Relaxed crystal structures

Co2Ge3Te3 (R-3), relaxed in r2SCAN:
{"group": "R-3", "cell": {"a": 12.328, "c": 15.104}, "sites": [["Co", "6c", 0, 0, 0.2445], ["Co", "18f", 0.0013, 0.4989, 0.2472], ["Ge", "18f", 0.0052, 0.8407, 0.1609], ["Ge", "18f", 0.051, 0.782, 0.4488], ["Te", "18f", 0.018, 0.1791, 0.3344], ["Te", "18f", 0.0545, 0.6011, 0.6014]]}

Ru3Ga2Ge3 (P-4n2), relaxed in r2SCAN:
{"group": "P-4n2", "cell": {"a": 5.814, "c": 14.036}, "sites": [["Ru", "2a", 0, 0, 0], ["Ru", "4e", 0, 0, 0.3291], ["Ru", "2c", 0, 0.5, 0.25], ["Ru", "4h", 0, 0.5, 0.5848], ["Ge", "8i", 0.2179, 0.3485, 0.0566], ["Ga", "8i", 0.19, 0.1563, 0.8455], ["Ge", "4f", 0.3292, 0.1708, 0.25]]}

Fe3Ga2Ge3 (P-4n2), relaxed in r2SCAN:
{"group": "P-4n2", "cell": {"a": 5.67, "c": 13.804}, "sites": [["Fe", "2a", 0, 0, 0], ["Fe", "4e", 0, 0, 0.3254], ["Fe", "2c", 0, 0.5, 0.25], ["Fe", "4h", 0, 0.5, 0.5928], ["Ga", "8i", 0.237, 0.3458, 0.0475], ["Ge", "8i", 0.2043, 0.1611, 0.8528], ["Ge", "4f", 0.3252, 0.1748, 0.25]]}

Fe3Ga2Ge3 (P-4n2), relaxed in LDA:
{"group": "P-4n2", "cell": {"a": 5.506, "c": 13.396}, "sites": [["Fe", "2a", 0, 0, 0], ["Fe", "4e", 0, 0, 0.3244], ["Fe", "2c", 0, 0.5, 0.25], ["Fe", "4h", 0, 0.5, 0.5929], ["Ga", "8i", 0.2372, 0.3463, 0.0485], ["Ge", "8i", 0.2038, 0.1605, 0.8518], ["Ge", "4f", 0.3257, 0.1743, 0.25]]}

Os3Ga2Ge3 (P-4n2), relaxed in r2SCAN:
{"group": "P-4n2", "cell": {"a": 5.849, "c": 14.086}, "sites": [["Os", "2a", 0, 0, 0], ["Os", "4e", 0, 0, 0.3232], ["Os", "2c", 0, 0.5, 0.25], ["Os", "4h", 0, 0.5, 0.5914], ["Ga", "8i", 0.2374, 0.353, 0.0487], ["Ge", "8i", 0.1964, 0.1516, 0.8502], ["Ge", "4f", 0.3342, 0.1658, 0.25]]}

Os3Al2Ge3 (P-4n2), relaxed in r2SCAN:
{"group": "P-4n2", "cell": {"a": 5.848, "c": 13.993}, "sites": [["Os", "2a", 0, 0, 0], ["Os", "4e", 0, 0, 0.3232], ["Os", "2c", 0, 0.5, 0.25], ["Os", "4h", 0, 0.5, 0.5899], ["Al", "8i", 0.2339, 0.3537, 0.0504], ["Ge", "8i", 0.1973, 0.1528, 0.8509], ["Ge", "4f", 0.335, 0.165, 0.25]]}

Fe3Al2Ge3 (P-1), relaxed in r2SCAN:
{"group": "P-1", "cell": {"a": 4.761, "b": 6.419, "c": 7.662, "alpha": 101.77, "beta": 106.7, "gamma": 100.47}, "sites": [["Fe", "2i", 0.1342, 0.3213, 0.0546], ["Fe", "2i", 0.0365, 0.2974, 0.4149], ["Fe", "2i", 0.3561, 0.0201, 0.2275], ["Al", "2i", 0.5914, 0.3295, 0.9494], ["Al", "2i", 0.0494, 0.6426, 0.2656], ["Ge", "2i", 0.5423, 0.4106, 0.3411], ["Ge", "2i", 0.2774, 0.0437, 0.5326], ["Ge", "2i", 0.1834, 0.9772, 0.8863]]}

Ru3Ga2Ge3 (P-1), relaxed in r2SCAN:
{"group": "P-1", "cell": {"a": 4.899, "b": 6.816, "c": 7.995, "alpha": 103.71, "beta": 106.31, "gamma": 99.82}, "sites": [["Ru", "2i", 0.1388, 0.3219, 0.0527], ["Ru", "2i", 0.0394, 0.2914, 0.4267], ["Ru", "2i", 0.3646, 0.0272, 0.231], ["Ga", "2i", 0.5758, 0.326, 0.9304], ["Ga", "2i", 0.0303, 0.6319, 0.2633], ["Ge", "2i", 0.5421, 0.4116, 0.3474], ["Ge", "2i", 0.2685, 0.0283, 0.5246], ["Ge", "2i", 0.1879, 0.9717, 0.8863]]}

Os3Ga2Ge3 (P-1), relaxed in r2SCAN:
{"group": "P-1", "cell": {"a": 4.911, "b": 6.869, "c": 8.057, "alpha": 104.38, "beta": 106.12, "gamma": 99.57}, "sites": [["Os", "2i", 0.1436, 0.3228, 0.0554], ["Os", "2i", 0.0408, 0.2907, 0.4317], ["Os", "2i", 0.362, 0.025, 0.2306], ["Ga", "2i", 0.5733, 0.3268, 0.9295], ["Ga", "2i", 0.0324, 0.6377, 0.2611], ["Ge", "2i", 0.5432, 0.4124, 0.3479], ["Ge", "2i", 0.2694, 0.0283, 0.5255], ["Ge", "2i", 0.1933, 0.97, 0.8872]]}

Fe3Al2Ge3 (P-1), relaxed in LDA:
{"group": "P-1", "cell": {"a": 4.676, "b": 6.326, "c": 7.527, "alpha": 102.07, "beta": 106.73, "gamma": 100.43}, "sites": [["Fe", "2i", 0.136, 0.3204, 0.0533], ["Fe", "2i", 0.0373, 0.2978, 0.4176], ["Fe", "2i", 0.3564, 0.021, 0.2285], ["Al", "2i", 0.5916, 0.3285, 0.9488], ["Al", "2i", 0.052, 0.642, 0.2696], ["Ge", "2i", 0.5462, 0.4097, 0.3423], ["Ge", "2i", 0.2814, 0.0533, 0.5382], ["Ge", "2i", 0.1797, 0.9735, 0.8827]]}

Fe3Al2Ge3 (P-4n2), relaxed in LDA:
{"group": "P-4n2", "cell": {"a": 5.511, "c": 13.277}, "sites": [["Fe", "2a", 0, 0, 0], ["Fe", "4e", 0, 0, 0.324], ["Fe", "2c", 0, 0.5, 0.25], ["Fe", "4h", 0, 0.5, 0.5923], ["Al", "8i", 0.2323, 0.3485, 0.0503], ["Ge", "8i", 0.2037, 0.1625, 0.8525], ["Ge", "4f", 0.326, 0.174, 0.25]]}

Os3Al2Ge3 (P-1), relaxed in r2SCAN:
{"group": "P-1", "cell": {"a": 4.916, "b": 6.781, "c": 8.042, "alpha": 103.56, "beta": 105.95, "gamma": 100.08}, "sites": [["Os", "2i", 0.144, 0.3243, 0.0557], ["Os", "2i", 0.0382, 0.2916, 0.4291], ["Os", "2i", 0.3581, 0.0182, 0.2295], ["Al", "2i", 0.5805, 0.3291, 0.9397], ["Al", "2i", 0.0493, 0.6447, 0.2636], ["Ge", "2i", 0.5448, 0.4149, 0.3467], ["Ge", "2i", 0.2704, 0.0317, 0.528], ["Ge", "2i", 0.1946, 0.9734, 0.8858]]}
